Relaxed surfaces of SiC (P3m1)

Miller indices refer to the conventional cell with roughly a = 3.1 Å, c = 25.2 Å. A slab's termination, or an adsorbate's site, needn't be the most stable one. Unless it was free, the lattice is the bulk crystal's, which may come from another functional.

A (11-20) slab (70 C and 70 Si atoms), relaxed in r2SCAN:
140
Lattice="5.3315 0 0 0 25.1826 0 0 0 22.9545" pbc="T T F"
C 0.008 1.835 6.842
C 5.325 6.88 6.833
C 0.004 11.919 6.833
C 3.549 19.466 6.842
C 1.743 4.332 6.926
C 3.586 9.373 6.926
C 1.741 14.417 6.928
C 5.329 16.971 6.859
C 1.816 21.967 6.927
C 3.559 24.523 6.859
Si 5.141 0.101 7.092
Si 1.586 2.598 7.105
Si 0.173 5.141 7.066
Si 3.746 7.64 7.111
Si 5.157 10.18 7.066
Si 1.581 12.682 7.111
Si 0.173 15.228 7.083
Si 3.746 17.732 7.092
Si 1.972 20.231 7.104
Si 3.383 22.78 7.082
Si 4.45 2.504 8.327
Si 0.883 7.539 8.326
Si 4.447 12.577 8.326
Si 0.901 17.617 8.338
Si 4.438 20.133 8.328
Si 2.656 25.169 8.339
C 2.686 1.862 8.388
C 4.433 4.388 8.375
Si 2.674 5.012 8.361
C 2.645 6.893 8.387
C 0.897 9.425 8.374
Si 2.655 10.052 8.362
C 2.683 11.934 8.386
C 4.434 14.461 8.378
Si 2.678 15.091 8.364
C 2.66 16.969 8.377
C 0.871 19.494 8.387
C 4.454 22.015 8.379
Si 0.879 22.642 8.363
C 0.897 24.521 8.377
Si 5.316 -0.002 9.946
C 5.326 1.888 9.928
Si 1.777 2.514 9.948
C 1.792 4.408 9.941
Si 0.014 5.036 9.945
C 0.006 6.926 9.927
Si 3.554 7.552 9.948
C 3.537 9.446 9.94
Si 5.316 10.073 9.945
C 5.324 11.963 9.926
Si 1.776 12.59 9.948
C 1.795 14.484 9.942
Si 0.019 15.112 9.948
C 0.02 17.001 9.929
Si 3.571 17.628 9.946
C 3.562 19.517 9.928
Si 1.779 20.143 9.949
C 1.761 22.037 9.942
Si 3.538 22.665 9.948
C 3.537 24.554 9.93
C 2.672 1.877 11.477
Si 4.451 2.509 11.477
C 4.446 4.405 11.477
Si 2.667 5.027 11.477
C 2.659 6.915 11.477
Si 0.88 7.547 11.477
C 0.884 9.443 11.477
Si 2.663 10.064 11.477
C 2.671 11.952 11.477
Si 4.45 12.584 11.477
C 4.449 14.48 11.477
Si 2.672 15.104 11.477
C 2.672 16.993 11.477
Si 0.892 17.619 11.477
C 0.883 19.505 11.477
Si 4.436 20.138 11.477
C 4.439 22.033 11.477
Si 0.884 22.657 11.477
C 0.884 24.547 11.477
Si 2.664 25.172 11.477
Si 5.316 -0.002 13.009
C 5.326 1.888 13.026
Si 1.777 2.514 13.006
C 1.792 4.408 13.014
Si 0.014 5.036 13.009
C 0.006 6.926 13.028
Si 3.554 7.552 13.007
C 3.537 9.446 13.015
Si 5.316 10.073 13.009
C 5.324 11.963 13.028
Si 1.776 12.59 13.006
C 1.795 14.484 13.013
Si 0.019 15.112 13.007
C 0.02 17.001 13.025
Si 3.571 17.628 13.008
C 3.562 19.517 13.027
Si 1.779 20.143 13.006
C 1.761 22.037 13.013
Si 3.538 22.665 13.006
C 3.537 24.554 13.025
C 2.686 1.862 14.566
Si 4.45 2.504 14.627
C 4.433 4.388 14.579
Si 2.674 5.012 14.593
C 2.645 6.893 14.567
Si 0.883 7.539 14.629
C 0.897 9.425 14.58
Si 2.655 10.052 14.593
C 2.683 11.934 14.568
Si 4.447 12.577 14.628
C 4.434 14.461 14.576
Si 2.678 15.091 14.591
C 2.66 16.969 14.577
Si 0.901 17.617 14.616
C 0.871 19.494 14.568
Si 4.438 20.133 14.627
C 4.454 22.015 14.576
Si 0.879 22.642 14.592
C 0.897 24.521 14.578
Si 2.656 25.169 14.616
Si 1.586 2.598 15.849
Si 3.746 7.64 15.844
Si 1.581 12.682 15.844
Si 5.141 0.101 15.862
Si 0.173 5.141 15.888
Si 5.157 10.18 15.888
Si 0.173 15.228 15.872
Si 3.746 17.732 15.862
Si 1.972 20.231 15.85
Si 3.383 22.78 15.873
C 1.743 4.332 16.029
C 3.586 9.373 16.028
C 1.741 14.417 16.027
C 1.816 21.967 16.028
C 0.008 1.835 16.112
C 5.325 6.88 16.122
C 0.004 11.919 16.122
C 5.329 16.971 16.095
C 3.549 19.466 16.113
C 3.559 24.523 16.095

A (10-10) slab (40 C and 40 Si atoms), relaxed in r2SCAN with the first 34 atoms held:
80
Lattice="3.0782 0 0 0 25.1826 0 0 0 24.3831" pbc="T T F"
Si 1.539 7.554 10.414
C 1.539 9.448 10.414
Si 1.539 17.626 10.414
C 1.539 19.514 10.414
Si 1.539 22.664 10.414
C 1.539 24.553 10.414
C 0 1.885 11.303
Si 0 5.035 11.303
C 0 6.923 11.303
Si 0 10.073 11.303
C 0 11.96 11.303
Si 0 15.111 11.303
C 0 16.999 11.303
Si 0 25.179 11.303
Si 1.539 2.516 12.192
C 1.539 4.41 12.192
Si 1.539 12.592 12.192
C 1.539 14.486 12.192
Si 1.539 20.145 12.192
C 1.539 22.04 12.192
Si 0 7.554 13.08
C 0 9.448 13.08
Si 0 17.626 13.08
C 0 19.514 13.08
Si 0 22.664 13.08
C 0 24.553 13.08
C 1.539 1.885 13.969
Si 1.539 5.035 13.969
C 1.539 6.923 13.969
Si 1.539 10.073 13.969
C 1.539 11.96 13.969
Si 1.539 15.111 13.969
C 1.539 16.999 13.969
Si 1.539 25.179 13.969
C 1.539 21.97 7.026
Si 1.539 20.26 7.084
C 0 19.421 7.685
Si 0 22.713 7.687
Si 0 17.575 7.811
Si 0 7.643 7.941
C 0 9.358 7.889
C 0 24.521 7.886
Si 1.539 0.084 8.515
C 1.539 6.777 8.502
Si 1.539 10.12 8.532
C 1.539 16.887 8.568
C 1.539 1.93 8.698
Si 1.539 4.924 8.748
C 1.539 11.964 8.693
Si 1.539 15.005 8.749
Si 0 2.471 9.475
C 0 4.371 9.541
Si 0 12.531 9.468
C 0 14.434 9.536
Si 0 20.184 9.553
C 0 22.033 9.553
Si 0 2.568 14.832
Si 0 12.618 14.833
C 0 14.474 14.84
C 0 22.001 14.838
C 0 4.427 14.854
Si 0 20.104 14.908
C 1.539 9.401 15.738
C 1.539 19.543 15.677
Si 1.539 22.534 15.662
Si 1.539 7.497 15.799
C 1.539 24.439 15.828
Si 1.539 17.69 15.872
Si 0 9.98 16.505
C 0 16.953 16.509
Si 0 25.15 16.535
C 0 6.954 16.585
C 0 1.806 16.704
Si 0 5.122 16.745
Si 0 15.142 16.707
C 0 11.816 16.762
Si 1.539 2.647 17.306
Si 1.539 12.676 17.323
C 1.539 4.357 17.383
C 1.539 14.39 17.361

A (0001) slab (10 C and 10 Si atoms), relaxed in r2SCAN with the first 12 atoms held:
20
Lattice="3.0782 0 0 -1.5391 2.6658 0 0 0 37.0085" pbc="T T F"
C 1.539 0.889 11.898
Si 0 0 12.522
C 0 0 14.41
Si 0 1.777 15.042
C 0 1.777 16.936
Si 0 0 17.561
C 0 0 19.449
Si 1.539 0.889 20.076
C 1.539 0.889 21.964
Si 0 1.777 22.595
C 0 1.777 24.489
Si 1.539 0.889 25.114
C 0 1.777 7.042
Si 0 0 7.408
C 0 0 9.398
Si 1.539 0.889 9.99
C 1.539 0.889 27.012
Si 0 0 27.629
C 0 0 29.548
Si 0 1.777 30.073

A (11-21) slab (70 C and 70 Si atoms), relaxed in r2SCAN with the first 52 atoms held:
140
Lattice="5.3315 0 0 2.6658 25.2296 0 0 0 24.3583" pbc="T T F"
C 7.109 21.811 10.24
Si 3.554 22.434 10.278
C 3.554 24.319 10.393
Si 5.332 24.945 10.431
C 2.666 1.6 10.547
Si 4.443 2.23 10.585
C 4.443 4.12 10.701
Si 2.666 4.744 10.739
C 2.666 6.628 10.854
Si 0.889 7.258 10.892
C 6.22 9.149 11.008
Si 2.666 9.772 11.046
C 2.666 11.657 11.161
Si 4.443 12.287 11.2
C 4.443 14.177 11.315
Si 2.666 14.801 11.353
C 2.666 16.686 11.469
Si 6.22 17.311 11.507
C 6.22 19.196 11.622
Si 4.443 19.826 11.661
C 4.443 21.717 11.776
Si 6.22 22.34 11.814
C 6.22 24.225 11.929
Si 2.666 24.851 11.968
C 5.332 1.506 12.083
Si 1.777 2.136 12.121
C 1.777 4.026 12.237
Si 5.332 4.65 12.275
C 5.332 6.534 12.39
Si 3.554 7.164 12.429
C 3.554 9.055 12.544
Si 5.332 9.678 12.582
C 5.332 11.563 12.697
Si 1.777 12.193 12.736
C 1.777 14.084 12.852
Si 5.332 14.707 12.89
C 5.332 16.592 13.005
Si 3.554 17.217 13.043
C 3.554 19.102 13.158
Si 7.109 19.732 13.197
C 7.109 21.623 13.312
Si 3.554 22.246 13.35
C 3.554 24.132 13.466
Si 5.332 24.757 13.504
C 2.666 1.412 13.619
Si 4.443 2.042 13.658
C 4.443 3.933 13.773
Si 2.666 4.556 13.811
C 2.666 6.44 13.926
Si 0.889 7.071 13.965
C 6.22 8.961 14.08
Si 2.666 9.584 14.119
C 5.3 16.925 6.888
C 3.541 19.432 6.969
Si 3.734 17.679 7.135
C 7.156 21.927 7.224
Si 7.3 20.183 7.28
C 3.57 24.478 7.318
Si 3.394 22.725 7.429
C 2.678 1.739 7.455
Si 5.152 25.222 7.596
C 4.406 4.226 7.685
Si 4.257 2.483 7.76
C 2.659 6.774 7.753
Si 2.835 5.021 7.877
C 6.26 9.261 7.991
Si 1.082 7.517 8.072
C 2.68 11.81 8.062
Si 2.501 10.052 8.185
C 4.406 14.305 8.303
Si 4.26 12.545 8.378
C 2.636 16.839 8.373
Si 6.19 17.458 8.373
Si 2.816 15.045 8.499
C 6.211 19.353 8.518
Si 4.444 19.996 8.497
C 4.466 21.874 8.671
Si 6.223 22.508 8.704
C 6.24 24.382 8.83
Si 2.67 25.029 8.84
C 5.357 1.671 8.995
Si 1.79 2.311 8.982
C 1.761 4.192 9.135
Si 5.332 4.816 9.163
C 5.31 6.695 9.299
Si 3.545 7.337 9.288
C 3.574 9.222 9.441
Si 5.335 9.844 9.472
C 5.359 11.728 9.603
Si 1.791 12.367 9.601
C 1.75 14.259 9.751
Si 5.324 14.907 9.801
C 5.336 16.774 9.931
Si 3.572 17.421 10.002
C 3.565 19.295 10.063
Si 7.114 19.92 10.13
C 2.655 11.48 14.251
Si 4.439 12.111 14.266
C 4.466 13.982 14.369
Si 2.694 14.615 14.391
C 2.662 16.473 14.505
Si 6.235 17.112 14.61
C 6.197 18.987 14.704
Si 4.417 19.574 14.83
C 4.456 21.478 14.877
Si 6.215 22.113 14.927
C 6.236 23.996 15.023
Si 2.666 24.641 15.097
C 5.355 1.291 15.166
Si 1.787 1.926 15.261
C 1.76 3.813 15.334
Si 5.332 4.439 15.386
C 5.311 6.32 15.477
Si 3.549 6.963 15.571
C 3.578 8.853 15.643
Si 5.334 9.495 15.697
C 5.351 11.386 15.797
Si 1.789 12.032 15.902
C 1.799 13.925 15.941
Si 5.388 14.567 15.995
C 5.314 16.374 15.973
Si 3.615 16.987 16.095
Si 7.294 19.626 16.052
Si 3.386 22.175 16.211
C 3.51 18.799 16.259
C 7.151 21.358 16.32
Si 5.147 24.68 16.35
Si 4.253 1.947 16.491
C 3.566 23.905 16.534
C 2.676 1.169 16.702
Si 2.834 4.488 16.684
C 4.403 3.669 16.776
Si 1.085 6.997 16.793
C 2.659 6.211 17.019
Si 2.507 9.543 16.991
C 0.939 8.718 17.078
Si 4.231 12.083 17.104
Si 2.932 14.814 17.133
C 2.68 11.262 17.337
C 4.393 13.815 17.355
